Relaxed surfaces of N3Ti4CuZn (P3m1)

Miller indices refer to the conventional cell with roughly a = 3.0 Å, c = 13.5 Å. A slab's termination, or an adsorbate's site, needn't be the most stable one. Unless it was free, the lattice is the bulk crystal's, which may come from another functional.

A (0001) slab (1 Cu, 3 N, 4 Ti and 1 Zn atoms), relaxed in r2SCAN with the first 3 atoms held:
9
Lattice="2.97 0 0 -1.485 2.5721 0 0 0 26.1846" pbc="T T F"
Ti 1.485 0.857 11.89
N 0 0 13.148
Ti 0 1.715 14.405
Zn 1.485 0.857 7.406
Ti 0 0 9.531
N 0 1.715 10.664
N 1.485 0.857 15.617
Ti 0 0 16.783
Cu 0 1.715 18.761

A (01-13) slab (5 Cu, 15 N, 20 Ti and 5 Zn atoms), relaxed in r2SCAN with the first 11 atoms held:
45
Lattice="2.97 0 0 -1.485 15.4447 0 0 0 24.4575" pbc="T T F"
Ti 0 3.135 10.423
Ti 0 11.034 11.806
N 1.485 12.447 11.981
Ti 0 13.926 12.117
N 0 0 12.231
Zn 1.485 8.709 12.157
Ti 1.485 1.518 12.346
Cu 0 6.64 12.361
N 0 2.995 12.484
Ti 1.485 4.42 12.651
Ti 1.485 12.319 14.034
Ti 0 8.622 7.401
N 1.485 9.959 7.388
Ti 0 11.427 7.739
N 1.485 12.913 7.731
Zn 1.485 6.338 7.81
N 0 0.422 7.943
Ti 0 14.368 8.005
Ti 1.485 1.792 8.239
Cu 0 4.297 8.215
Ti 1.485 9.737 9.542
N 0 11.175 9.742
Zn 0 7.442 9.933
Ti 1.485 12.644 9.895
N 0 14.159 9.986
Ti 0 0.251 10.126
Cu 1.485 5.399 10.246
N 1.485 1.72 10.266
Zn 0 9.96 14.22
N 0 13.722 14.21
Ti 1.485 15.192 14.342
N 1.485 1.287 14.477
Ti 0 2.803 14.573
Cu 1.485 7.871 14.56
N 1.485 4.266 14.72
Ti 0 5.701 14.912
Ti 0 13.673 16.255
Cu 0 8.968 16.423
Ti 1.485 1.091 16.462
Zn 1.485 11.119 16.517
N 1.485 15.035 16.531
N 0 2.543 16.741
Ti 1.485 4.026 16.729
Ti 1.485 6.847 17.041
N 0 5.503 17.075

A (01-12) slab (5 Cu, 15 N, 20 Ti and 5 Zn atoms), relaxed in r2SCAN with the first 17 atoms held:
45
Lattice="2.97 0 0 0 14.3339 0 0 0 26.5833" pbc="T T F"
Ti 0 2.405 11.22
N 1.485 3.842 11.586
Ti 0 5.224 11.973
Cu 1.485 7.462 12.031
Zn 0 9.538 12.151
Ti 1.485 11.889 12.166
N 0 13.257 12.558
Ti 1.485 0.364 12.923
N 0 1.846 13.272
Ti 1.485 3.328 13.621
N 0 4.765 13.986
Ti 1.485 6.147 14.374
Cu 0 8.385 14.432
Zn 1.485 10.461 14.552
Ti 0 12.812 14.567
N 1.485 14.18 14.959
Ti 0 1.287 15.324
Ti 1.485 10.171 7.48
Zn 0 7.898 7.65
N 0 11.501 7.645
Ti 1.485 12.897 8.205
N 0 0.032 8.423
Ti 1.485 1.416 8.923
N 0 2.907 9.1
Ti 1.485 4.232 9.576
Ti 0 10.972 9.737
Cu 0 6.554 9.807
Zn 1.485 8.642 9.815
N 1.485 12.354 10.155
Ti 0 13.771 10.531
N 1.485 0.918 10.85
N 1.485 2.775 15.688
Ti 0 4.254 16.014
N 1.485 5.67 16.386
Ti 0 7.053 16.785
Cu 1.485 9.272 16.776
Zn 0 11.437 16.865
Ti 1.485 13.827 16.981
N 0 0.795 17.451
Ti 1.485 2.282 17.621
N 0 3.658 18.125
Ti 1.485 5.112 18.331
Cu 0 9.923 18.776
N 0 6.508 18.893
Ti 1.485 7.834 19.081
